Relaxed surfaces of RuMg2O4 (Fd-3m)

Miller indices refer to the conventional cell with roughly a = 8.4 Å. A slab's termination, or an adsorbate's site, needn't be the most stable one. Unless it was free, the lattice is the bulk crystal's, which may come from another functional.

A (110) slab (16 Mg, 32 O and 8 Ru atoms), relaxed in r2SCAN with the first 22 atoms held:
56
Lattice="5.9776 0 0 0 8.4535 0 0 0 26.5073" pbc="T T F"
Ru 1.494 1.057 11.759
O 3.055 2.16 11.759
O 5.911 2.16 11.759
Mg 0 4.227 11.759
Mg 2.989 4.227 11.759
O 0.066 6.293 11.759
O 2.923 6.293 11.759
Ru 4.483 7.397 11.759
O 4.483 4.18 13.188
O 1.494 4.274 13.188
O 4.483 0.047 13.32
Mg 4.483 2.113 13.254
Mg 1.494 6.34 13.254
O 1.494 8.407 13.32
Mg 0 0 14.748
Mg 2.989 0 14.748
O 3.055 2.067 14.748
O 5.911 2.067 14.748
Ru 1.494 3.17 14.748
Ru 4.483 5.283 14.748
O 0.066 6.387 14.748
O 2.923 6.387 14.748
O 4.483 4.149 7.243
O 4.483 0.273 7.387
Mg 4.483 2.176 7.42
Ru 4.483 5.196 8.656
Mg 3.138 8.351 8.721
Mg 5.828 8.351 8.721
O 3.025 2.025 8.799
O 5.941 2.025 8.799
O 3.04 6.328 8.852
O 5.926 6.328 8.852
Ru 1.494 2.4 9.836
O 1.494 8.45 9.97
Mg 1.494 6.26 10.153
O 4.483 0.057 10.259
Mg 4.483 2.099 10.261
O 4.483 4.194 10.308
O 1.494 4.234 10.401
O 4.483 0.007 16.106
O 1.494 4.284 16.248
Mg 1.494 6.326 16.246
O 1.494 8.421 16.199
Mg 4.483 2.034 16.355
O 4.483 4.223 16.537
Ru 4.483 6.626 16.671
O 0.052 2.101 17.656
O 2.937 2.101 17.656
O 0.036 6.252 17.709
O 2.952 6.252 17.709
Mg 0.149 4.124 17.787
Mg 2.84 4.124 17.787
Ru 1.494 0.969 17.852
O 1.494 4.5 19.12
Mg 1.494 6.403 19.087
O 1.494 8.375 19.264

A (311) slab (20 Mg, 40 O and 10 Ru atoms), relaxed in r2SCAN with the first 24 atoms held:
70
Lattice="5.9776 0 0 -2.9888 9.9127 0 0 0 27.1642" pbc="T T F"
Mg 4.483 0.451 11.713
O -0.066 1.822 12.308
O 3.055 1.822 12.308
O 1.494 6.838 12.336
O -1.494 6.798 12.42
Ru 1.494 4.956 12.669
Mg 4.483 3.154 12.987
Mg 0 8.11 12.987
Mg 2.989 8.11 12.987
Ru 1.494 1.352 13.306
O -1.494 9.382 13.638
O 1.494 9.422 13.554
O -0.066 4.486 13.667
O 3.055 4.486 13.667
Mg -1.494 5.857 14.262
O 4.483 2.333 14.885
O -0.066 7.229 14.857
O 3.055 7.229 14.857
O 1.494 2.293 14.969
Ru 4.483 0.451 15.217
Mg 0 3.605 15.536
Mg 2.989 3.605 15.536
Mg -1.494 8.561 15.536
Ru 1.494 6.759 15.855
O 2.808 1.073 7.148
O -1.571 6.064 7.23
O 1.41 6.134 7.476
Mg 1.553 2.405 7.887
Mg -0.057 7.252 7.929
Mg 2.873 7.278 7.905
Ru 4.469 4.562 8.181
O -1.605 8.507 8.441
Ru 3.703 0.42 8.517
O 0.061 3.565 8.501
O 1.389 8.602 8.499
O 2.874 3.669 8.626
Mg 1.438 5.091 9.117
O 1.389 1.525 9.706
O 2.889 6.407 9.826
O 4.369 1.469 9.912
O 0.059 6.483 9.879
Ru -1.244 9.576 9.895
Mg -0.058 2.703 10.438
Mg 2.893 2.775 10.514
Ru -1.505 5.734 10.514
Mg 1.572 7.766 10.489
O 1.408 4.071 10.985
O 2.966 9.089 11.062
O 4.441 3.962 11.155
O 0.021 9.037 11.154
O -2.941 9.843 16.061
O -0.047 9.841 16.063
O 1.495 4.885 16.19
O 4.483 4.9 16.151
Mg 1.497 1.203 16.894
O 0.141 2.737 17.351
O 2.849 2.736 17.351
O 1.497 7.594 17.463
Ru 4.487 1.948 17.804
O -1.493 7.455 17.775
Ru -1.494 5.584 17.942
Mg 1.497 4.015 18.072
O 1.491 0.095 18.482
Mg 0.035 8.881 18.597
Mg 2.945 8.883 18.595
O 4.477 0.509 18.683
O 0.084 5.228 18.855
O 2.907 5.229 18.857
Mg 1.494 6.497 19.308
O 1.491 8.251 19.827
